Relaxed structures from a DFT study of the reaction BH2* → BH* + H* (decomposition of an adsorbed fragment; the group's H moves to a surface Si atom that is three or more bonds from its site, and its B atom bonds to a surface Si atom that is bonded to its site) at the two atoms of one dimer (Si-BH2 and Si-H) on otherwise clean Si(001)-2×1, with one C atom in the nearest like top site that isn't bonded to the site

They can include metastable forms and reference structures, such as a clean host or a free molecule. Learned potentials proposed many of the starting structures, and made any amorphous part.

A slab (BCH35Si111), relaxed in r2SCAN+rVV10 with the first 64 atoms held:
148
Lattice="15.3748 0 0 0 15.3748 0 0 0 25" pbc="T T F"
H 1.922 0.789 6
H 5.766 0.789 6
H 9.609 0.789 6
H 13.453 0.789 6
H 1.922 3.055 6
H 5.766 3.055 6
H 9.609 3.055 6
H 13.453 3.055 6
H 1.922 4.633 6
H 5.766 4.633 6
H 9.609 4.633 6
H 13.453 4.633 6
H 1.922 6.899 6
H 5.766 6.899 6
H 9.609 6.899 6
H 13.453 6.899 6
H 1.922 8.476 6
H 5.766 8.476 6
H 9.609 8.476 6
H 13.453 8.476 6
H 1.922 10.742 6
H 5.766 10.742 6
H 9.609 10.742 6
H 13.453 10.742 6
H 1.922 12.32 6
H 5.766 12.32 6
H 9.609 12.32 6
H 13.453 12.32 6
H 1.922 14.586 6
H 5.766 14.586 6
H 9.609 14.586 6
H 13.453 14.586 6
Si 1.922 1.922 6.968
Si 5.766 1.922 6.968
Si 9.609 1.922 6.968
Si 13.453 1.922 6.968
Si 1.922 5.766 6.968
Si 5.766 5.766 6.968
Si 9.609 5.766 6.968
Si 13.453 5.766 6.968
Si 1.922 9.609 6.968
Si 5.766 9.609 6.968
Si 9.609 9.609 6.968
Si 13.453 9.609 6.968
Si 1.922 13.453 6.968
Si 5.766 13.453 6.968
Si 9.609 13.453 6.968
Si 13.453 13.453 6.968
Si 0 1.922 8.327
Si 3.844 1.922 8.327
Si 7.687 1.922 8.327
Si 11.531 1.922 8.327
Si 0 5.766 8.327
Si 3.844 5.766 8.327
Si 7.687 5.766 8.327
Si 11.531 5.766 8.327
Si 0 9.609 8.327
Si 3.844 9.609 8.327
Si 7.687 9.609 8.327
Si 11.531 9.609 8.327
Si 0 13.453 8.327
Si 3.844 13.453 8.327
Si 7.687 13.453 8.327
Si 11.531 13.453 8.327
Si 11.588 3.83 9.648
Si 3.918 0.012 9.704
Si 7.659 0.004 9.691
Si 11.568 0.009 9.706
Si 15.34 0.006 9.701
Si 3.839 3.834 9.66
Si 7.631 3.845 9.665
Si 15.327 3.838 9.672
Si 3.898 7.692 9.673
Si 7.659 7.691 9.666
Si 11.606 7.698 9.668
Si 15.359 7.688 9.687
Si 3.877 11.527 9.703
Si 7.639 11.526 9.706
Si 11.518 11.522 9.715
Si 15.306 11.532 9.685
Si 1.948 0.003 10.943
Si 1.893 3.84 10.944
Si 9.622 3.808 10.863
Si 1.954 7.691 10.942
Si 9.636 7.738 10.888
Si 1.891 11.535 10.938
Si 9.601 0.006 10.976
Si 9.56 11.495 11.034
Si 5.713 3.818 11.079
Si 13.451 3.825 11.117
Si 5.782 7.701 11.117
Si 13.482 7.684 11.143
Si 13.416 11.538 11.148
Si 5.816 0.04 11.191
Si 13.453 0.021 11.176
Si 5.764 11.52 11.182
Si 9.784 5.774 12.059
Si 1.919 1.922 12.277
Si 9.589 1.95 12.276
Si 1.954 5.766 12.266
Si 1.917 9.614 12.267
Si 1.915 13.455 12.268
Si 9.585 13.46 12.311
Si 5.741 5.732 12.433
Si 9.549 9.543 12.367
Si 13.51 5.732 12.513
Si 5.811 2.006 12.611
Si 13.408 1.959 12.594
Si 5.784 9.571 12.6
Si 13.456 9.608 12.551
Si 5.768 13.469 12.572
Si 13.432 13.46 12.571
Si 7.906 5.583 13.339
Si 11.457 5.733 13.681
Si 3.746 1.829 13.805
Si 0.094 2.042 13.814
Si 11.328 1.959 13.833
Si 0.138 5.654 13.796
Si 3.777 5.864 13.8
Si 3.731 9.499 13.801
Si 11.429 9.535 13.808
Si 0.107 9.721 13.808
Si 0.1 13.351 13.805
Si 7.786 13.454 13.839
Si 3.73 13.566 13.805
Si 11.398 13.579 13.831
Si 7.859 2.376 13.901
Si 7.774 9.419 13.954
Si 0.982 0.011 14.538
Si 2.862 3.85 14.541
Si 1 7.689 14.532
Si 2.852 11.532 14.54
Si 8.659 0.214 14.614
C 8.479 4.109 14.605
Si 10.531 11.54 14.575
Si 10.425 3.944 14.815
Si 8.455 7.239 15.02
Si 10.82 7.568 14.957
Si 8.327 11.48 15.11
Si 10.875 0.077 15.201
Si 3.21 0.01 15.258
Si 0.642 3.853 15.27
Si 3.226 7.681 15.253
Si 0.627 11.537 15.268
B 7.779 5.284 15.41
H 6.628 5.235 15.741
H 10.679 4.014 16.281
H 11.388 7.507 16.335

A slab (BCH35Si111), relaxed in r2SCAN+rVV10 with the first 64 atoms held:
148
Lattice="15.3748 0 0 0 15.3748 0 0 0 25" pbc="T T F"
H 1.922 0.789 6
H 5.766 0.789 6
H 9.609 0.789 6
H 13.453 0.789 6
H 1.922 3.055 6
H 5.766 3.055 6
H 9.609 3.055 6
H 13.453 3.055 6
H 1.922 4.633 6
H 5.766 4.633 6
H 9.609 4.633 6
H 13.453 4.633 6
H 1.922 6.899 6
H 5.766 6.899 6
H 9.609 6.899 6
H 13.453 6.899 6
H 1.922 8.476 6
H 5.766 8.476 6
H 9.609 8.476 6
H 13.453 8.476 6
H 1.922 10.742 6
H 5.766 10.742 6
H 9.609 10.742 6
H 13.453 10.742 6
H 1.922 12.32 6
H 5.766 12.32 6
H 9.609 12.32 6
H 13.453 12.32 6
H 1.922 14.586 6
H 5.766 14.586 6
H 9.609 14.586 6
H 13.453 14.586 6
Si 1.922 1.922 6.968
Si 5.766 1.922 6.968
Si 9.609 1.922 6.968
Si 13.453 1.922 6.968
Si 1.922 5.766 6.968
Si 5.766 5.766 6.968
Si 9.609 5.766 6.968
Si 13.453 5.766 6.968
Si 1.922 9.609 6.968
Si 5.766 9.609 6.968
Si 9.609 9.609 6.968
Si 13.453 9.609 6.968
Si 1.922 13.453 6.968
Si 5.766 13.453 6.968
Si 9.609 13.453 6.968
Si 13.453 13.453 6.968
Si 0 1.922 8.327
Si 3.844 1.922 8.327
Si 7.687 1.922 8.327
Si 11.531 1.922 8.327
Si 0 5.766 8.327
Si 3.844 5.766 8.327
Si 7.687 5.766 8.327
Si 11.531 5.766 8.327
Si 0 9.609 8.327
Si 3.844 9.609 8.327
Si 7.687 9.609 8.327
Si 11.531 9.609 8.327
Si 0 13.453 8.327
Si 3.844 13.453 8.327
Si 7.687 13.453 8.327
Si 11.531 13.453 8.327
Si 3.92 0.004 9.703
Si 15.344 0.003 9.698
Si 3.862 3.847 9.688
Si 7.633 3.85 9.686
Si 11.541 3.849 9.684
Si 15.311 3.842 9.682
Si 3.9 7.672 9.672
Si 7.661 7.689 9.671
Si 11.603 7.683 9.669
Si 15.36 7.682 9.686
Si 3.855 11.539 9.674
Si 7.639 11.531 9.682
Si 11.557 11.539 9.679
Si 15.32 11.535 9.676
Si 7.661 15.369 9.692
Si 11.569 15.364 9.705
Si 1.95 0.004 10.943
Si 1.89 3.842 10.941
Si 1.955 7.681 10.941
Si 9.639 7.718 10.897
Si 1.895 11.534 10.939
Si 9.598 11.551 10.943
Si 9.584 3.875 10.955
Si 9.603 15.309 10.978
Si 13.421 3.836 11.136
Si 5.744 3.859 11.144
Si 5.782 7.641 11.12
Si 13.481 7.674 11.139
Si 13.441 11.544 11.128
Si 5.735 11.553 11.11
Si 5.817 0.014 11.19
Si 13.458 0.004 11.169
Si 9.598 1.899 12.218
Si 9.578 5.84 12.247
Si 9.708 9.619 12.208
Si 1.92 1.924 12.274
Si 1.925 5.762 12.272
Si 1.943 9.608 12.261
Si 1.916 13.455 12.267
Si 5.714 9.596 12.431
Si 9.579 13.408 12.352
Si 13.505 9.612 12.511
Si 13.423 1.94 12.58
Si 5.798 1.976 12.59
Si 5.81 5.747 12.603
Si 13.452 5.745 12.553
Si 5.772 13.437 12.581
Si 13.434 13.448 12.572
Si 7.794 9.522 13.488
Si 11.485 9.616 13.728
Si 3.742 1.83 13.808
Si 11.352 1.839 13.808
Si 0.097 2.03 13.811
Si 7.868 2.23 13.802
Si 0.107 5.649 13.81
Si 11.392 5.828 13.764
Si 3.747 5.868 13.805
Si 3.76 9.501 13.795
Si 0.131 9.715 13.79
Si 0.102 13.34 13.805
Si 11.395 13.476 13.835
Si 3.731 13.565 13.8
Si 7.879 5.622 13.873
Si 7.761 13.317 13.921
C 8.535 3.905 14.366
Si 10.334 3.858 14.442
Si 0.983 -0.001 14.539
Si 2.846 3.85 14.549
Si 1 7.681 14.529
Si 2.866 11.529 14.53
Si 8.644 0.076 14.604
Si 10.821 7.749 14.973
Si 8.443 7.774 15.046
Si 10.866 11.487 14.983
Si 8.484 11.266 15.069
Si 10.859 15.36 15.176
Si 3.211 0.007 15.257
Si 0.622 3.841 15.275
Si 3.225 7.688 15.253
Si 0.643 11.523 15.259
B 7.625 9.538 15.62
H 6.441 9.556 15.81
H 11.396 7.739 16.35
H 11.405 11.433 16.373

A slab (BCH35Si111), relaxed in r2SCAN+rVV10 with the first 64 atoms held:
148
Lattice="15.3748 0 0 0 15.3748 0 0 0 25" pbc="T T F"
H 1.922 0.789 6
H 5.766 0.789 6
H 9.609 0.789 6
H 13.453 0.789 6
H 1.922 3.055 6
H 5.766 3.055 6
H 9.609 3.055 6
H 13.453 3.055 6
H 1.922 4.633 6
H 5.766 4.633 6
H 9.609 4.633 6
H 13.453 4.633 6
H 1.922 6.899 6
H 5.766 6.899 6
H 9.609 6.899 6
H 13.453 6.899 6
H 1.922 8.476 6
H 5.766 8.476 6
H 9.609 8.476 6
H 13.453 8.476 6
H 1.922 10.742 6
H 5.766 10.742 6
H 9.609 10.742 6
H 13.453 10.742 6
H 1.922 12.32 6
H 5.766 12.32 6
H 9.609 12.32 6
H 13.453 12.32 6
H 1.922 14.586 6
H 5.766 14.586 6
H 9.609 14.586 6
H 13.453 14.586 6
Si 1.922 1.922 6.968
Si 5.766 1.922 6.968
Si 9.609 1.922 6.968
Si 13.453 1.922 6.968
Si 1.922 5.766 6.968
Si 5.766 5.766 6.968
Si 9.609 5.766 6.968
Si 13.453 5.766 6.968
Si 1.922 9.609 6.968
Si 5.766 9.609 6.968
Si 9.609 9.609 6.968
Si 13.453 9.609 6.968
Si 1.922 13.453 6.968
Si 5.766 13.453 6.968
Si 9.609 13.453 6.968
Si 13.453 13.453 6.968
Si 0 1.922 8.327
Si 3.844 1.922 8.327
Si 7.687 1.922 8.327
Si 11.531 1.922 8.327
Si 0 5.766 8.327
Si 3.844 5.766 8.327
Si 7.687 5.766 8.327
Si 11.531 5.766 8.327
Si 0 9.609 8.327
Si 3.844 9.609 8.327
Si 7.687 9.609 8.327
Si 11.531 9.609 8.327
Si 0 13.453 8.327
Si 3.844 13.453 8.327
Si 7.687 13.453 8.327
Si 11.531 13.453 8.327
Si 3.906 0.007 9.693
Si 15.339 0.004 9.695
Si 3.849 3.844 9.68
Si 7.627 3.848 9.681
Si 11.538 3.847 9.681
Si 15.306 3.841 9.68
Si 3.916 7.681 9.686
Si 7.664 7.691 9.677
Si 11.611 7.681 9.665
Si 15.361 7.685 9.693
Si 3.869 11.53 9.687
Si 7.642 11.529 9.687
Si 11.566 11.542 9.676
Si 15.32 11.532 9.682
Si 7.655 15.37 9.684
Si 11.57 15.366 9.698
Si 1.942 0.004 10.941
Si 1.882 3.842 10.941
Si 9.579 3.868 10.947
Si 1.962 7.686 10.945
Si 9.65 7.712 10.888
Si 1.9 11.529 10.942
Si 9.61 11.552 10.934
Si 9.602 15.309 10.958
Si 13.417 3.833 11.133
Si 5.727 3.851 11.125
Si 5.751 11.527 11.142
Si 13.437 11.538 11.14
Si 5.798 0.026 11.164
Si 13.455 0.006 11.166
Si 5.802 7.668 11.156
Si 13.477 7.682 11.15
Si 9.593 1.889 12.208
Si 9.577 5.832 12.234
Si 9.739 9.618 12.182
Si 1.909 1.923 12.273
Si 1.919 5.763 12.27
Si 1.949 9.609 12.274
Si 9.586 13.416 12.332
Si 1.907 13.455 12.263
Si 13.449 5.741 12.546
Si 5.78 9.599 12.549
Si 13.472 9.613 12.545
Si 5.738 13.458 12.542
Si 13.412 1.939 12.582
Si 5.78 1.973 12.576
Si 5.783 5.732 12.574
Si 13.427 13.453 12.567
Si 7.923 9.524 13.581
Si 3.732 1.825 13.805
Si 11.335 1.829 13.808
Si 0.087 2.033 13.812
Si 7.849 2.22 13.785
Si 7.839 5.579 13.81
Si 0.101 5.652 13.808
Si 11.391 5.811 13.758
Si 3.738 5.862 13.803
Si 3.761 9.497 13.826
Si 11.445 9.618 13.784
Si 0.124 9.718 13.797
Si 0.094 13.346 13.8
Si 7.723 13.38 13.842
Si 11.391 13.499 13.83
Si 3.717 13.565 13.794
C 8.513 3.89 14.347
Si 10.312 3.849 14.426
Si 0.98 0.002 14.535
Si 2.838 3.845 14.546
Si 0.991 7.683 14.535
Si 2.86 11.528 14.541
Si 8.641 0.094 14.588
Si 8.375 7.654 15.041
Si 10.775 7.692 14.987
Si 10.824 11.547 15.002
Si 8.421 11.413 15.084
Si 10.854 15.364 15.205
Si 3.206 0.004 15.259
Si 0.616 3.843 15.274
Si 3.215 7.674 15.263
Si 0.635 11.531 15.257
B 8.151 9.546 15.712
H 9.299 9.58 16.077
H 11.33 7.687 16.373
H 11.353 11.491 16.398
